Relaxed point defects in NiMgSiO4 (Pnma)

Each is one defect in a periodic cell, named by the atoms that it adds and removes. Nearby atoms may have rearranged, and its site needn't be the most stable one. Unless it was free, the lattice is the bulk crystal's, which may come from another functional.

One Ni vacancy (Mg16Ni15O64Si16, net moment 4 μB), relaxed in r2SCAN+U:
111
Lattice="0 -5.9441 -9.4776 0 0 18.9552 -10.2075 11.8882 9.4776" pbc="T T T"
Si -0.955 -4.452 -6.767
O -1.665 -3.175 -5.994
Ni 0 -5.94 -4.757
O -0.94 -4.433 -3.591
Ni -5.095 0.01 -2.37
Mg -2.282 -1.405 -2.301
Si -0.942 -4.409 -1.983
O -1.593 -3.096 -1.228
O -6.746 2.8 -1.066
O -4.533 1.489 -1.019
Si -6.047 1.501 -0.359
Mg -2.769 1.415 0.09
O -0.959 -4.488 1.116
O -3.461 -0.215 1.091
O -0.568 -1.633 1.29
O -6.086 1.477 1.262
O -8.382 5.651 1.391
Mg -2.291 -1.516 2.415
Ni -5.119 2.964 2.356
Si -0.947 -4.485 2.738
O -1.682 -3.208 3.45
O -1.642 0.17 3.415
O -9.648 7.43 3.399
O -4.161 4.437 3.477
O -4.553 1.483 3.701
O -6.788 2.77 3.651
O -6.747 6.131 3.697
Si -6.066 1.484 4.373
Mg -7.404 4.456 4.659
Ni -10.206 8.916 4.739
Mg -2.811 1.498 4.791
Si -4.161 4.45 5.097
O -3.429 -0.181 5.803
O -3.44 3.164 5.819
O -5.672 4.454 5.775
O -0.91 -4.433 5.879
O -6.063 1.494 5.991
O -0.561 -1.469 6.067
O -8.575 5.809 6.058
Mg -7.889 7.485 7.047
Ni -5.095 0.01 7.104
Ni -5.098 2.977 7.104
Mg -2.274 -1.447 7.163
Si -0.929 -4.469 7.512
O -1.538 -3.088 8.247
O -1.645 0.235 8.183
O -4.155 4.456 8.222
O -9.648 7.525 8.242
O -9.19 10.31 8.35
O -4.522 1.493 8.443
O -6.747 2.795 8.41
O -6.768 6.155 8.403
Si -6.038 1.496 9.116
Mg -7.382 4.475 9.376
Ni -0.003 -3.026 9.474
Ni -10.206 5.944 9.478
Ni -10.201 8.969 9.481
Mg -2.822 1.469 9.58
Si -4.166 4.447 9.84
O -3.457 3.148 10.546
O -5.683 4.45 10.513
O -1.014 -4.366 10.606
O -3.437 -0.212 10.553
O -0.556 -1.581 10.714
O -6.049 1.487 10.734
O -8.665 9.032 10.709
O -8.559 5.709 10.772
Si -9.275 10.413 11.444
Mg -7.93 7.391 11.792
Mg -2.315 -1.542 11.909
Ni -5.106 2.966 11.851
Ni -5.109 5.933 11.852
O -1.629 0.134 12.898
O -9.643 7.413 12.889
O -4.142 4.449 12.965
O -6.764 2.779 13.137
O -9.294 10.377 13.076
O -4.532 1.489 13.181
O -6.775 6.124 13.152
Si -6.043 1.492 13.859
Mg -7.393 4.445 14.165
Ni -10.206 8.916 14.217
Mg -2.8 1.487 14.297
Si -4.138 4.459 14.583
O -3.456 -0.188 15.258
O -3.415 3.173 15.305
O -5.651 4.46 15.255
O -6.043 1.506 15.478
O -8.562 5.774 15.541
O -8.522 9.151 15.506
O -0.557 -1.487 15.556
Si -9.256 10.429 16.218
Mg -7.913 7.459 16.541
Ni -5.085 2.979 16.6
O -1.823 0.293 17.564
O -4.119 4.466 17.694
O -9.636 7.576 17.665
O -9.245 10.432 17.839
O -6.743 6.158 17.866
Mg -7.436 4.528 18.866
Si -4.157 4.442 19.314
O -3.459 3.143 20.022
O -5.671 4.455 19.976
O -8.611 9.04 20.184
Si -9.263 10.353 20.939
Ni -5.109 5.933 21.326
Mg -7.922 7.348 21.257
O -9.265 10.376 22.546
Ni -10.204 11.883 23.713
O -8.539 9.118 24.95
Si -9.249 10.396 25.722
